Relaxed crystal structures

YAu3 (P63/mmc), relaxed in PBE:
{"group": "P6_3/mmc", "cell": {"a": 6.237, "c": 4.848}, "sites": [["Y", "2c", "1/3", "2/3", 0.25], ["Au", "6h", 0.8391, 0.6782, 0.25]]}

Y3Sb (P63/mmc), relaxed in PBE:
{"group": "P6_3/mmc", "cell": {"a": 6.827, "c": 5.559}, "sites": [["Sb", "2c", "1/3", "2/3", 0.25], ["Y", "6h", 0.8298, 0.6596, 0.25]]}

BaAu3 (P63/mmc), relaxed in PBE:
{"group": "P6_3/mmc", "cell": {"a": 7.282, "c": 4.632}, "sites": [["Ba", "2c", "1/3", "2/3", 0.25], ["Au", "6h", 0.8639, 0.7278, 0.25]]}

Ca3Sb (P63/mmc), relaxed in PBE:
{"group": "P6_3/mmc", "cell": {"a": 7.09, "c": 5.79}, "sites": [["Sb", "2c", "1/3", "2/3", 0.25], ["Ca", "6h", 0.8306, 0.6612, 0.25]]}

CeAl3 (P63/mmc), relaxed in PBE:
{"group": "P6_3/mmc", "cell": {"a": 6.445, "c": 4.598}, "sites": [["Ce", "2c", "1/3", "2/3", 0.25], ["Al", "6h", 0.8554, 0.7108, 0.25]]}

BaTe3 (P63/mmc), relaxed in PBE:
{"group": "P6_3/mmc", "cell": {"a": 6.9, "c": 6.591}, "sites": [["Ba", "2c", "1/3", "2/3", 0.25], ["Te", "6h", 0.8266, 0.6532, 0.25]]}
